Relaxed structures: monolayer Sb2Te3 on Re(0001)

The learned potential PET-MAD placed the sheet on the contact. DFT then relaxed the sheet and the contact's outer planes.

The sheet on a slab of the contact (Re28Sb6Te9), relaxed in r2SCAN+rVV10:
43
Lattice="0 7.3843 0 -6.395 -3.6921 0 0 0 30.433" pbc="T T F"
Re -6.09 -2.11 6.998
Re -1.523 -0.527 6.998
Re -4.263 0 6.998
Re -2.436 2.11 6.998
Re -5.177 2.637 6.998
Re -0.609 4.22 6.998
Re -3.35 4.747 6.998
Re -4.568 -1.582 9.056
Re 0 0 9.056
Re -2.741 0.527 9.056
Re -5.481 1.055 9.056
Re -0.914 2.637 9.056
Re -3.654 3.165 9.056
Re -1.827 5.275 9.056
Re -6.09 -2.11 11.378
Re -1.523 -0.527 11.378
Re -4.263 0 11.378
Re -2.436 2.11 11.378
Re -5.177 2.637 11.378
Re -0.609 4.22 11.378
Re -3.35 4.747 11.378
Re -4.562 -1.594 13.446
Re -0.013 0.001 13.447
Re -2.742 0.527 13.449
Re -5.481 1.056 13.449
Re -0.906 2.648 13.446
Re -3.653 3.164 13.449
Re -1.827 5.275 13.467
Te -6.089 -2.103 15.773
Te -3.96 1.59 15.767
Te -1.827 5.283 16.119
Sb -3.97 -0.867 17.746
Sb -6.08 2.831 17.742
Sb -1.823 2.81 17.745
Te -1.903 0.327 19.7
Te -6.082 0.444 19.697
Te -3.89 4.006 19.696
Sb -3.957 1.592 21.602
Sb -1.826 5.286 21.733
Sb -6.091 -2.099 21.823
Te -3.972 -0.916 23.422
Te -1.778 2.837 23.424
Te -6.126 2.861 23.424

The sheet on a slab of the contact (Re35Sb6Te9), relaxed in r2SCAN+rVV10:
50
Lattice="0 7.3843 0 -6.395 -3.6921 0 0 0 32.6549" pbc="T T F"
Re -4.568 -1.582 7.007
Re 0 0 7.007
Re -2.741 0.527 7.007
Re -5.481 1.055 7.007
Re -0.914 2.637 7.007
Re -3.654 3.165 7.007
Re -1.827 5.275 7.007
Re -6.09 -2.11 9.096
Re -1.523 -0.527 9.096
Re -4.263 0 9.096
Re -2.436 2.11 9.096
Re -5.177 2.637 9.096
Re -0.609 4.22 9.096
Re -3.35 4.747 9.096
Re -4.568 -1.582 11.335
Re 0 0 11.335
Re -2.741 0.527 11.335
Re -5.481 1.055 11.335
Re -0.914 2.637 11.335
Re -3.654 3.165 11.335
Re -1.827 5.275 11.335
Re -6.09 -2.11 13.575
Re -1.523 -0.527 13.575
Re -4.263 0 13.575
Re -2.436 2.11 13.575
Re -5.177 2.637 13.575
Re -0.609 4.22 13.575
Re -3.35 4.747 13.575
Re -4.571 -1.59 15.676
Re -2.737 0.537 15.67
Re -5.473 1.056 15.676
Re -0.919 2.644 15.676
Re -3.654 3.165 15.705
Re -6.389 3.684 15.67
Re -1.837 5.273 15.67
Te -5.786 -0.526 17.976
Te -1.522 -0.525 17.992
Te -3.653 3.168 18.369
Sb -5.799 -2.988 19.983
Sb -3.643 0.698 19.983
Sb -1.517 4.414 19.982
Te -3.735 -1.781 21.913
Te -5.72 1.882 21.912
Te -1.504 2.022 21.914
Sb -5.785 -0.523 23.814
Sb -1.522 -0.522 24.025
Sb -3.653 3.17 23.974
Te -5.803 -3.047 25.634
Te -3.589 0.724 25.636
Te -1.568 4.448 25.637
